Relaxed structures from a DFT study of B at the coincidence interface of Ir(111) with Si-terminated 3C-SiC(111)

They can include metastable forms and reference structures, such as a clean host or a free molecule. Learned potentials proposed many of the starting structures, and made any amorphous part.

A periodic cell (BIr108), relaxed in r2SCAN:
109
Lattice="11.5349 0 0 0 11.5349 0 0 0 11.5349" pbc="T T T"
Ir 5.771 5.775 -0.001
Ir 9.605 5.774 -0.001
Ir 7.688 7.691 0
Ir 5.771 9.608 -0.001
Ir 9.605 9.608 -0.001
B 1.921 1.924 1.922
Ir 3.974 1.923 1.922
Ir 7.688 1.924 1.922
Ir 11.402 1.924 1.922
Ir 5.776 3.86 1.922
Ir 9.601 3.86 1.922
Ir 1.921 3.977 1.923
Ir 3.857 5.779 1.922
Ir 7.689 5.768 1.922
Ir 11.519 5.779 1.923
Ir 1.921 7.691 1.922
Ir 5.764 7.691 1.922
Ir 9.612 7.691 1.922
Ir 3.857 9.603 1.922
Ir 7.687 9.614 1.922
Ir 11.519 9.603 1.922
Ir 1.921 11.405 1.922
Ir 5.775 11.522 1.922
Ir 9.6 11.522 1.922
Ir 7.688 3.85 3.849
Ir 5.771 5.774 3.845
Ir 9.605 5.774 3.845
Ir 3.847 7.691 3.849
Ir 7.688 7.691 3.844
Ir 11.529 7.691 3.849
Ir 5.771 9.608 3.845
Ir 9.605 9.608 3.845
Ir 7.688 11.532 3.849
Ir 5.776 1.923 3.859
Ir 9.6 1.924 3.858
Ir 3.861 3.863 3.862
Ir 11.516 3.864 3.862
Ir 1.921 5.779 3.859
Ir 1.92 9.603 3.859
Ir 3.859 11.518 3.862
Ir 11.515 11.519 3.862
Ir 1.921 1.923 3.975
Ir 5.771 0.001 5.773
Ir 9.605 0 5.772
Ir 3.857 1.923 5.778
Ir 7.688 1.924 5.766
Ir 11.52 1.923 5.777
Ir 5.771 3.846 5.773
Ir 9.605 3.847 5.773
Ir 1.921 3.86 5.777
Ir 3.843 5.774 5.772
Ir 7.688 5.769 5.768
Ir 11.532 5.775 5.773
Ir 1.92 7.691 5.766
Ir 5.767 7.691 5.768
Ir 9.609 7.691 5.769
Ir 3.843 9.608 5.773
Ir 7.688 9.612 5.768
Ir 11.533 9.608 5.773
Ir 1.92 11.523 5.778
Ir 7.688 0.001 7.689
Ir 1.921 1.924 7.69
Ir 5.764 1.924 7.69
Ir 9.612 1.923 7.689
Ir 7.688 3.846 7.69
Ir 11.529 3.85 7.69
Ir 3.848 3.85 7.689
Ir 1.921 5.767 7.689
Ir 5.766 5.769 7.69
Ir 9.61 5.77 7.69
Ir 3.843 7.69 7.689
Ir 7.688 7.691 7.69
Ir 11.533 7.692 7.69
Ir 1.92 9.615 7.69
Ir 5.766 9.613 7.689
Ir 9.61 9.613 7.689
Ir 3.847 11.532 7.689
Ir 11.529 11.532 7.69
Ir 5.771 0 9.606
Ir 9.605 0.001 9.606
Ir 3.856 1.924 9.602
Ir 7.688 1.924 9.613
Ir 11.519 1.924 9.602
Ir 5.771 3.847 9.607
Ir 9.605 3.846 9.607
Ir 1.921 3.86 9.602
Ir 3.843 5.774 9.606
Ir 7.688 5.77 9.611
Ir 11.533 5.774 9.606
Ir 1.921 7.691 9.614
Ir 5.767 7.691 9.611
Ir 9.609 7.691 9.611
Ir 3.844 9.607 9.606
Ir 7.688 9.613 9.611
Ir 11.533 9.608 9.607
Ir 1.92 11.522 9.602
Ir 1.92 1.924 11.404
Ir 5.776 1.923 11.521
Ir 9.6 1.924 11.521
Ir 7.688 3.85 11.53
Ir 3.861 3.863 11.517
Ir 11.517 3.864 11.517
Ir 1.921 5.779 11.52
Ir 3.847 7.691 11.53
Ir 11.529 7.691 11.53
Ir 1.921 9.604 11.52
Ir 3.86 11.519 11.517
Ir 7.688 11.532 11.53
Ir 11.515 11.519 11.517

A periodic cell (BC36Ir72Si36), relaxed in r2SCAN with the first 30 atoms held:
145
Lattice="8.1561 4.7089 0 -8.1561 4.7089 0 0 0 23.4848" pbc="T T T"
Si -2.705 1.571 20.454
Si -0.006 3.128 20.454
Si -2.704 4.687 20.454
Si 2.733 4.686 20.454
Si -5.423 6.28 20.454
Si 0.014 6.28 20.454
Si -2.725 7.837 20.454
Si 2.712 7.837 20.454
Si 0.015 9.395 20.454
C -1.805 3.129 20.968
C 3.632 3.129 20.968
C 0.914 7.838 20.968
C 0.914 1.559 21.086
C -4.524 4.698 21.055
C 0.914 4.698 21.055
C 6.351 4.698 21.055
C -1.805 6.268 21.086
C 3.632 6.268 21.086
Ir -0.452 0.756 23.014
Ir -4.537 3.143 23.014
Ir 0.901 3.143 23.014
Ir -5.864 5.487 23.014
Ir -3.17 5.465 23.014
Ir -0.427 5.487 23.014
Ir 2.267 5.465 23.014
Ir 5.011 5.487 23.014
Ir -1.818 7.852 23.014
Ir -1.805 3.129 23.057
Ir 3.632 3.129 23.057
Ir 0.914 7.838 23.057
Ir -3.17 2.335 1.742
Ir -0.435 2.342 1.74
Ir 2.267 2.335 1.742
Ir -7.249 4.71 1.743
Ir -4.525 4.698 1.673
Ir -1.811 4.71 1.742
Ir 0.912 4.698 1.675
Ir 3.627 4.71 1.739
Ir 6.35 4.698 1.675
Ir -0.451 7.045 1.738
Ir -3.153 7.051 1.744
Ir 2.284 7.051 1.743
Ir -1.803 1.557 3.932
Ir -5.88 3.918 3.931
Ir -3.168 3.915 3.932
Ir -0.443 3.916 3.931
Ir 2.271 3.915 3.931
Ir 4.993 3.917 3.932
Ir -4.522 6.265 3.932
Ir 0.914 6.266 3.931
Ir -0.449 8.623 3.932
Ir 0.914 1.558 3.962
Ir -1.806 6.268 3.961
Ir 3.633 6.269 3.962
Ir 0.921 3.135 6.146
Ir -0.441 5.478 6.146
Ir 2.265 5.485 6.147
Ir -0.452 0.78 6.153
Ir -4.512 3.129 6.153
Ir -1.804 3.13 6.188
Ir 3.635 3.13 6.188
Ir -5.887 5.476 6.154
Ir -3.168 5.493 6.154
Ir 4.993 5.476 6.152
Ir -1.795 7.842 6.152
Ir 0.916 7.84 6.188
Ir -4.522 4.7 8.336
Ir -0.445 2.341 8.364
Ir 2.26 2.347 8.364
Ir -3.169 2.357 8.381
Ir -7.227 4.7 8.382
Ir -1.794 4.713 8.364
Ir 0.915 4.7 8.367
Ir 3.639 4.7 8.364
Ir 6.353 4.7 8.365
Ir -3.169 7.042 8.382
Ir 2.282 7.039 8.364
Ir -0.446 7.058 8.364
Ir 0.889 1.57 10.543
Ir 3.639 6.241 10.544
Ir -1.782 6.285 10.543
Ir -1.855 1.558 10.606
Ir -5.887 3.843 10.643
Ir -3.101 3.945 10.645
Ir -0.415 3.873 10.617
Ir 5.02 3.87 10.605
Ir 2.293 3.962 10.617
Ir -4.583 6.309 10.645
Ir 0.864 6.264 10.618
Ir -0.422 8.669 10.606
B -4.523 4.699 11.976
Si -2.631 1.549 12.877
Si 2.732 1.718 12.899
Si -0.018 3.198 12.884
Si 5.415 3.202 12.877
Si -2.576 4.614 12.899
Si 2.68 4.642 12.884
Si 0.081 6.256 12.884
Si 2.587 7.764 12.899
Si -0.041 9.344 12.877
C 0.905 1.567 13.442
C -1.793 6.271 13.442
C 3.63 6.256 13.442
C -1.783 3.099 13.625
C 3.647 3.163 13.625
C -4.523 4.698 13.554
C 0.914 4.698 13.615
C 6.351 4.698 13.61
C 0.878 7.834 13.625
Si 0.911 1.563 15.409
Si -4.523 4.699 15.437
Si -1.8 6.269 15.408
Si 3.631 6.264 15.408
Si -1.796 3.123 15.471
Si 3.634 3.139 15.471
Si 0.914 4.698 15.465
Si 6.351 4.698 15.463
Si 0.905 7.834 15.471
C -3.623 3.127 16.038
C -6.335 4.704 16.038
C -3.613 6.264 16.038
C -0.888 1.558 16.064
C 1.819 3.121 16.06
C -0.904 4.704 16.06
C 4.535 4.708 16.064
C 1.827 6.271 16.06
C -0.905 7.83 16.064
Si -0.891 1.559 17.948
Si -3.621 3.127 17.939
Si 1.818 3.123 17.947
Si -6.335 4.703 17.939
Si -0.902 4.703 17.947
Si 4.535 4.705 17.948
Si -3.614 6.265 17.939
Si 1.826 6.269 17.947
Si -0.902 7.831 17.948
C -5.42 3.131 18.552
C 0.017 3.13 18.556
C -2.718 4.706 18.552
C 2.72 4.706 18.556
C -5.433 6.259 18.552
C 0.004 6.259 18.556
C 5.441 6.263 18.552
C -2.705 7.837 18.552
C 0.005 9.413 18.552

A periodic cell (BC36Ir72Si36), relaxed in r2SCAN with the first 30 atoms held:
145
Lattice="8.1561 4.7089 0 -8.1561 4.7089 0 0 0 23.4848" pbc="T T T"
Si -2.705 1.571 20.454
Si -0.006 3.128 20.454
Si -2.704 4.687 20.454
Si 2.733 4.686 20.454
Si -5.423 6.28 20.454
Si 0.014 6.28 20.454
Si -2.725 7.837 20.454
Si 2.712 7.837 20.454
Si 0.015 9.395 20.454
C -1.805 3.129 20.968
C 3.632 3.129 20.968
C 0.914 7.838 20.968
C 0.914 1.559 21.086
C -4.524 4.698 21.055
C 0.914 4.698 21.055
C 6.351 4.698 21.055
C -1.805 6.268 21.086
C 3.632 6.268 21.086
Ir -0.452 0.756 23.014
Ir -4.537 3.143 23.014
Ir 0.901 3.143 23.014
Ir -5.864 5.487 23.014
Ir -3.17 5.465 23.014
Ir -0.427 5.487 23.014
Ir 2.267 5.465 23.014
Ir 5.011 5.487 23.014
Ir -1.818 7.852 23.014
Ir -1.805 3.129 23.057
Ir 3.632 3.129 23.057
Ir 0.914 7.838 23.057
Ir -3.171 2.335 1.743
Ir -0.434 2.341 1.744
Ir 2.267 2.336 1.739
Ir -7.249 4.711 1.74
Ir -4.525 4.698 1.674
Ir -1.811 4.711 1.744
Ir 0.913 4.698 1.674
Ir 3.627 4.711 1.74
Ir 6.35 4.698 1.674
Ir -3.153 7.05 1.74
Ir -0.451 7.043 1.739
Ir 2.285 7.051 1.741
Ir -1.803 1.557 3.933
Ir -5.879 3.917 3.93
Ir -3.167 3.914 3.933
Ir -0.443 3.917 3.931
Ir 2.269 3.913 3.931
Ir 4.994 3.919 3.93
Ir -4.52 6.265 3.931
Ir 0.915 6.264 3.931
Ir -0.449 8.624 3.931
Ir 0.916 1.558 3.962
Ir -1.805 6.27 3.962
Ir 3.631 6.267 3.962
Ir -5.887 5.48 6.141
Ir 2.273 5.492 6.141
Ir -1.795 7.835 6.141
Ir -0.453 0.781 6.153
Ir -4.513 3.133 6.152
Ir -1.802 3.131 6.188
Ir 0.922 3.132 6.156
Ir 3.635 3.13 6.185
Ir -3.169 5.488 6.157
Ir -0.444 5.476 6.152
Ir 4.993 5.478 6.157
Ir 0.916 7.839 6.181
Ir -3.175 2.348 8.366
Ir -0.439 2.333 8.365
Ir 2.27 2.35 8.37
Ir -7.235 4.701 8.366
Ir -4.526 4.699 8.359
Ir -1.794 4.709 8.366
Ir 0.918 4.705 8.359
Ir 3.641 4.702 8.369
Ir 6.357 4.696 8.359
Ir -3.164 7.047 8.369
Ir 2.274 7.048 8.366
Ir -0.448 7.058 8.367
Ir 0.944 1.538 10.544
Ir -1.8 6.303 10.545
Ir 3.601 6.254 10.545
Ir -5.852 3.867 10.598
Ir 5.017 3.869 10.609
Ir 2.299 3.958 10.611
Ir -4.574 6.271 10.611
Ir 0.862 6.267 10.6
Ir -0.421 8.671 10.6
Ir -1.886 1.528 10.655
Ir -0.377 3.857 10.652
Ir -3.151 4.003 10.655
B -1.806 3.129 11.998
Si -5.473 3.195 12.874
Si 0.147 3.211 12.902
Si 5.403 3.189 12.881
Si 2.695 4.632 12.882
Si -2.852 4.779 12.904
Si 5.446 6.106 12.903
Si -5.357 6.275 12.881
Si 0.087 6.273 12.874
Si -0.028 9.337 12.874
C 0.926 1.554 13.444
C -1.806 6.282 13.444
C 3.622 6.26 13.444
C -1.806 3.129 13.563
C 3.632 3.129 13.604
C -4.56 4.703 13.631
C 0.934 4.727 13.631
C 6.365 4.666 13.631
C 0.914 7.838 13.6
Si 0.919 1.557 15.409
Si -1.805 3.129 15.439
Si -1.806 6.274 15.409
Si 3.628 6.265 15.409
Si 3.632 3.129 15.458
Si -4.534 4.703 15.477
Si 0.922 4.705 15.477
Si 6.352 4.688 15.477
Si 0.914 7.838 15.455
C -0.894 1.567 16.04
C -3.613 3.121 16.04
C -0.908 4.699 16.04
C 1.819 3.121 16.059
C -6.347 4.703 16.063
C 4.532 4.704 16.059
C -3.61 6.271 16.059
C 1.829 6.275 16.063
C -0.898 7.826 16.063
Si -0.895 1.565 17.941
Si -3.615 3.123 17.941
Si 1.819 3.123 17.947
Si -6.343 4.703 17.948
Si -0.906 4.699 17.941
Si 4.533 4.702 17.947
Si -3.612 6.271 17.947
Si 1.827 6.271 17.948
Si -0.9 7.83 17.948
C -5.418 3.131 18.552
C 0.016 3.13 18.552
C -2.717 4.705 18.552
C 2.72 4.706 18.556
C 8.155 4.708 18.552
C -5.434 6.259 18.556
C 0.003 6.256 18.552
C 5.441 6.26 18.552
C -2.702 7.839 18.556

A periodic cell (BC36Ir72Si36), relaxed in r2SCAN with the first 30 atoms held:
145
Lattice="8.1561 4.7089 0 -8.1561 4.7089 0 0 0 23.4848" pbc="T T T"
Si -2.705 1.571 20.454
Si -0.006 3.128 20.454
Si -2.704 4.687 20.454
Si 2.733 4.686 20.454
Si -5.423 6.28 20.454
Si 0.014 6.28 20.454
Si -2.725 7.837 20.454
Si 2.712 7.837 20.454
Si 0.015 9.395 20.454
C -1.805 3.129 20.968
C 3.632 3.129 20.968
C 0.914 7.838 20.968
C 0.914 1.559 21.086
C -4.524 4.698 21.055
C 0.914 4.698 21.055
C 6.351 4.698 21.055
C -1.805 6.268 21.086
C 3.632 6.268 21.086
Ir -0.452 0.756 23.014
Ir -4.537 3.143 23.014
Ir 0.901 3.143 23.014
Ir -5.864 5.487 23.014
Ir -3.17 5.465 23.014
Ir -0.427 5.487 23.014
Ir 2.267 5.465 23.014
Ir 5.011 5.487 23.014
Ir -1.818 7.852 23.014
Ir -1.805 3.129 23.057
Ir 3.632 3.129 23.057
Ir 0.914 7.838 23.057
Ir -3.167 2.339 1.739
Ir -0.431 2.343 1.739
Ir 2.268 2.336 1.738
Ir -7.247 4.712 1.739
Ir -4.525 4.7 1.674
Ir -1.81 4.712 1.741
Ir 0.913 4.701 1.676
Ir 3.629 4.712 1.74
Ir 6.353 4.699 1.674
Ir -0.45 7.044 1.737
Ir -3.152 7.054 1.74
Ir 2.287 7.05 1.738
Ir -1.801 1.558 3.925
Ir -5.875 3.92 3.927
Ir -3.163 3.915 3.935
Ir -0.44 3.924 3.923
Ir 2.277 3.921 3.924
Ir 4.997 3.919 3.934
Ir -4.515 6.266 3.926
Ir 0.921 6.276 3.931
Ir -0.446 8.628 3.93
Ir 0.919 1.558 3.956
Ir -1.799 6.274 3.958
Ir 3.634 6.273 3.96
Ir -0.439 0.786 6.144
Ir -4.513 3.141 6.148
Ir 0.932 3.138 6.124
Ir -5.886 5.48 6.149
Ir -3.165 5.502 6.146
Ir -0.442 5.483 6.147
Ir 2.274 5.497 6.149
Ir 5.003 5.488 6.144
Ir -1.783 7.846 6.148
Ir -1.803 3.148 6.17
Ir 3.645 3.15 6.172
Ir 0.922 7.857 6.194
Ir -0.522 2.301 8.318
Ir 2.363 2.304 8.323
Ir 0.921 4.773 8.331
Ir -3.167 2.369 8.377
Ir -7.231 4.718 8.422
Ir -4.524 4.701 8.375
Ir -1.815 4.725 8.352
Ir 3.676 4.732 8.358
Ir 6.373 4.698 8.373
Ir -3.146 7.071 8.369
Ir -0.448 7.061 8.38
Ir 2.292 7.056 8.378
B 0.918 3.046 9.592
Ir -1.871 1.553 10.621
Ir -5.841 3.87 10.616
Ir 5.035 3.863 10.609
Ir -3.132 3.963 10.607
Ir -4.529 6.268 10.608
Ir -1.788 6.274 10.562
Ir 0.878 6.292 10.615
Ir 3.643 6.291 10.553
Ir -0.427 8.656 10.607
Ir 2.397 4.01 10.686
Ir -0.499 3.926 10.756
Ir 0.925 1.487 10.956
Si -2.648 1.548 12.905
Si -5.476 3.183 12.899
Si 5.396 3.18 12.897
Si -2.758 4.622 12.901
Si 0.074 6.244 12.893
Si -5.346 6.259 12.894
Si -0.06 9.306 12.915
Si -0.054 3.194 12.956
Si 2.683 4.631 12.951
C 0.902 1.543 13.421
C -1.814 6.255 13.433
C 3.625 6.262 13.448
C -1.827 3.114 13.627
C 3.628 3.114 13.617
C -4.533 4.688 13.607
C 0.908 4.689 13.636
C 6.334 4.685 13.612
C 0.904 7.82 13.604
Si 0.91 1.546 15.412
Si -1.811 6.26 15.404
Si 3.627 6.264 15.411
Si -1.818 3.121 15.474
Si 3.63 3.116 15.468
Si -4.528 4.691 15.463
Si 0.906 4.694 15.482
Si 6.342 4.687 15.467
Si 0.906 7.825 15.459
C -0.894 1.552 16.056
C -3.629 3.115 16.067
C 1.812 3.108 16.058
C -6.348 4.696 16.054
C -0.913 4.697 16.066
C 4.526 4.697 16.062
C -3.613 6.26 16.062
C 1.823 6.265 16.066
C -0.907 7.821 16.059
Si -0.895 1.555 17.946
Si -3.624 3.12 17.95
Si 1.814 3.116 17.947
Si -6.344 4.698 17.945
Si -0.908 4.699 17.949
Si 4.531 4.698 17.947
Si -3.614 6.264 17.947
Si 1.822 6.266 17.949
Si -0.904 7.826 17.945
C 0.014 3.125 18.557
C -2.72 4.702 18.56
C 2.717 4.701 18.557
C -5.436 6.254 18.557
C 0.001 6.256 18.559
C 5.439 6.256 18.556
C -2.705 7.835 18.557
C 2.731 7.836 18.558
C -0.001 9.41 18.556

A periodic cell (BC36Ir72Si36), relaxed in r2SCAN with the first 30 atoms held:
145
Lattice="8.1561 4.7089 0 -8.1561 4.7089 0 0 0 23.4848" pbc="T T T"
Si -2.705 1.571 20.454
Si -0.006 3.128 20.454
Si -2.704 4.687 20.454
Si 2.733 4.686 20.454
Si -5.423 6.28 20.454
Si 0.014 6.28 20.454
Si -2.725 7.837 20.454
Si 2.712 7.837 20.454
Si 0.015 9.395 20.454
C -1.805 3.129 20.968
C 3.632 3.129 20.968
C 0.914 7.838 20.968
C 0.914 1.559 21.086
C -4.524 4.698 21.055
C 0.914 4.698 21.055
C 6.351 4.698 21.055
C -1.805 6.268 21.086
C 3.632 6.268 21.086
Ir -0.452 0.756 23.014
Ir -4.537 3.143 23.014
Ir 0.901 3.143 23.014
Ir -5.864 5.487 23.014
Ir -3.17 5.465 23.014
Ir -0.427 5.487 23.014
Ir 2.267 5.465 23.014
Ir 5.011 5.487 23.014
Ir -1.818 7.852 23.014
Ir -1.805 3.129 23.057
Ir 3.632 3.129 23.057
Ir 0.914 7.838 23.057
Ir -3.17 2.335 1.737
Ir -0.435 2.342 1.738
Ir 2.266 2.336 1.735
Ir -7.25 4.711 1.736
Ir -4.525 4.697 1.673
Ir -1.812 4.71 1.738
Ir 0.912 4.698 1.673
Ir 3.627 4.711 1.736
Ir 6.349 4.697 1.673
Ir -3.153 7.049 1.736
Ir -0.452 7.043 1.736
Ir 2.285 7.051 1.737
Ir -1.803 1.555 3.923
Ir -5.882 3.917 3.924
Ir -3.169 3.916 3.923
Ir -0.441 3.918 3.921
Ir 2.272 3.915 3.923
Ir 4.993 3.915 3.922
Ir -4.524 6.268 3.923
Ir 0.916 6.267 3.925
Ir -0.448 8.622 3.925
Ir 0.919 1.557 3.953
Ir -1.806 6.275 3.953
Ir 3.627 6.265 3.953
Ir -0.456 0.774 6.134
Ir -4.517 3.14 6.133
Ir -1.802 3.131 6.15
Ir 0.928 3.139 6.136
Ir -5.886 5.477 6.144
Ir -3.178 5.492 6.137
Ir -0.438 5.476 6.134
Ir 2.268 5.493 6.145
Ir 4.995 5.469 6.136
Ir -1.794 7.839 6.144
Ir 3.634 3.131 6.18
Ir 0.916 7.839 6.18
Ir -3.24 2.305 8.303
Ir -0.368 2.297 8.304
Ir -4.543 4.713 8.348
Ir 0.937 4.712 8.349
Ir 6.353 4.676 8.347
Ir -1.799 4.789 8.305
Ir 2.271 2.359 8.377
Ir -7.24 4.696 8.377
Ir 3.648 4.699 8.376
Ir -3.17 7.044 8.377
Ir -0.439 7.058 8.377
Ir 2.272 7.056 8.376
B -1.803 3.129 9.577
Ir 0.923 1.561 10.569
Ir -5.859 3.865 10.606
Ir 5.015 3.866 10.604
Ir 2.303 3.961 10.605
Ir -4.576 6.274 10.605
Ir -1.806 6.277 10.57
Ir 0.862 6.274 10.607
Ir 3.632 6.264 10.568
Ir -0.414 8.668 10.607
Ir -1.84 1.466 10.775
Ir -0.346 3.929 10.774
Ir -3.226 3.995 10.772
Si -5.46 3.2 12.902
Si 5.409 3.197 12.902
Si 2.686 4.634 12.903
Si -5.353 6.265 12.902
Si 0.085 6.258 12.901
Si -0.039 9.346 12.902
Si -2.646 1.567 12.972
Si -0.032 3.181 12.973
Si -2.737 4.638 12.972
C 0.915 1.552 13.446
C -1.8 6.273 13.445
C 3.626 6.27 13.445
C 3.632 3.129 13.6
C -4.53 4.705 13.631
C 0.922 4.7 13.631
C 6.349 4.69 13.631
C 0.914 7.838 13.599
C -1.805 3.129 13.663
Si 0.916 1.554 15.416
Si -1.801 6.273 15.415
Si 3.627 6.269 15.415
Si -1.805 3.129 15.502
Si 3.632 3.129 15.459
Si -4.528 4.7 15.48
Si 0.917 4.702 15.48
Si 6.352 4.694 15.48
Si 0.914 7.838 15.458
C -0.888 1.557 16.074
C -3.625 3.121 16.074
C 1.819 3.119 16.063
C -6.345 4.702 16.068
C -0.902 4.709 16.074
C 4.53 4.704 16.063
C -3.608 6.273 16.063
C 1.827 6.274 16.068
C -0.897 7.829 16.068
Si 1.819 3.122 17.948
Si 4.533 4.703 17.948
Si -3.611 6.271 17.948
Si -0.891 1.558 17.954
Si -3.622 3.123 17.954
Si -6.342 4.702 17.951
Si -0.902 4.705 17.954
Si 1.825 6.271 17.951
Si -0.899 7.831 17.951
C -5.422 3.13 18.563
C 0.018 3.13 18.561
C -2.718 4.707 18.561
C 2.719 4.706 18.559
C -5.433 6.259 18.559
C 0.005 6.26 18.563
C 5.441 6.258 18.561
C -2.702 7.839 18.559
C 0.002 9.414 18.563

A periodic cell (BC36Ir71Si36), relaxed in r2SCAN with the first 30 atoms held:
144
Lattice="8.1561 4.7089 0 -8.1561 4.7089 0 0 0 23.4848" pbc="T T T"
Si -2.705 1.571 20.454
Si -0.006 3.128 20.454
Si -2.704 4.687 20.454
Si 2.733 4.686 20.454
Si -5.423 6.28 20.454
Si 0.014 6.28 20.454
Si -2.725 7.837 20.454
Si 2.712 7.837 20.454
Si 0.015 9.395 20.454
C -1.805 3.129 20.968
C 3.632 3.129 20.968
C 0.914 7.838 20.968
C 0.914 1.559 21.086
C -4.524 4.698 21.055
C 0.914 4.698 21.055
C 6.351 4.698 21.055
C -1.805 6.268 21.086
C 3.632 6.268 21.086
Ir -0.452 0.756 23.014
Ir -4.537 3.143 23.014
Ir 0.901 3.143 23.014
Ir -5.864 5.487 23.014
Ir -3.17 5.465 23.014
Ir -0.427 5.487 23.014
Ir 2.267 5.465 23.014
Ir 5.011 5.487 23.014
Ir -1.818 7.852 23.014
Ir -1.805 3.129 23.057
Ir 3.632 3.129 23.057
Ir 0.914 7.838 23.057
Ir -3.169 2.336 1.742
Ir -0.431 2.342 1.745
Ir 2.266 2.335 1.743
Ir -7.248 4.712 1.744
Ir -4.522 4.696 1.683
Ir -1.809 4.709 1.744
Ir 0.912 4.698 1.678
Ir 3.626 4.71 1.743
Ir 6.349 4.695 1.683
Ir -0.45 7.042 1.742
Ir 2.285 7.047 1.743
Ir -3.153 7.05 1.743
Ir -1.8 1.557 3.932
Ir -5.878 3.919 3.931
Ir -3.164 3.912 3.943
Ir -0.439 3.92 3.933
Ir 2.271 3.916 3.932
Ir 4.997 3.919 3.938
Ir -4.518 6.265 3.934
Ir -0.447 8.624 3.935
Ir 0.916 1.556 3.971
Ir -1.803 6.27 3.965
Ir 0.919 6.278 3.95
Ir 3.634 6.269 3.966
Ir 0.928 3.133 6.146
Ir -0.451 0.788 6.168
Ir -4.517 3.131 6.158
Ir -1.81 3.143 6.172
Ir 3.647 3.148 6.166
Ir -5.882 5.477 6.164
Ir -3.169 5.498 6.162
Ir -0.447 5.468 6.16
Ir 2.269 5.486 6.165
Ir 4.999 5.483 6.157
Ir -1.785 7.838 6.155
Ir 0.919 7.838 6.188
Ir -0.457 2.296 8.392
Ir 2.301 2.295 8.371
Ir -3.161 2.352 8.382
Ir -7.241 4.683 8.396
Ir -4.53 4.69 8.392
Ir -1.806 4.705 8.377
Ir 0.91 4.713 8.368
Ir 3.662 4.716 8.373
Ir 6.371 4.685 8.39
Ir -0.448 7.047 8.391
Ir 2.278 7.037 8.394
Ir -3.171 7.051 8.382
B 0.987 2.557 9.922
Ir -1.885 1.538 10.604
Ir -5.857 3.861 10.593
Ir 5.016 3.86 10.608
Ir -3.121 3.972 10.607
Ir 2.346 3.993 10.629
Ir -4.614 6.245 10.598
Ir -1.817 6.29 10.586
Ir 0.843 6.276 10.611
Ir 3.653 6.301 10.586
Ir -0.404 8.702 10.587
Ir -0.41 3.828 10.659
Si -2.636 1.556 12.903
Si -5.474 3.197 12.895
Si -0.028 3.176 12.915
Si 5.404 3.195 12.901
Si -2.754 4.631 12.901
Si 2.685 4.634 12.917
Si -5.381 6.261 12.875
Si 0.081 6.266 12.9
Si -0.023 9.368 12.864
C 0.91 1.561 13.433
C -1.808 6.266 13.418
C 3.629 6.269 13.422
C -1.811 3.127 13.607
C 3.629 3.121 13.596
C -4.529 4.699 13.6
C 0.91 4.698 13.612
C 6.353 4.696 13.598
C 0.906 7.843 13.59
Si 0.912 1.558 15.383
Si -1.808 6.268 15.399
Si 3.63 6.27 15.401
Si 0.911 7.841 15.448
Si -1.809 3.127 15.46
Si 3.629 3.126 15.452
Si -4.529 4.698 15.456
Si 0.912 4.699 15.465
Si 6.351 4.699 15.454
C -0.892 1.561 16.055
C -3.624 3.121 16.056
C 1.816 3.12 16.055
C -6.345 4.705 16.053
C -0.908 4.705 16.055
C 4.53 4.704 16.05
C -3.611 6.269 16.052
C 1.826 6.273 16.053
C -0.903 7.829 16.051
Si -0.894 1.56 17.939
Si -3.622 3.123 17.943
Si 1.817 3.122 17.94
Si -6.342 4.703 17.939
Si -0.905 4.703 17.942
Si 4.533 4.703 17.939
Si -3.613 6.269 17.941
Si 1.825 6.271 17.941
Si -0.902 7.832 17.94
C -5.422 3.131 18.557
C 0.016 3.13 18.556
C -2.718 4.706 18.557
C 2.719 4.707 18.556
C -5.435 6.259 18.556
C 0.003 6.26 18.556
C 5.44 6.259 18.556
C -2.703 7.839 18.555
C 0 9.415 18.556
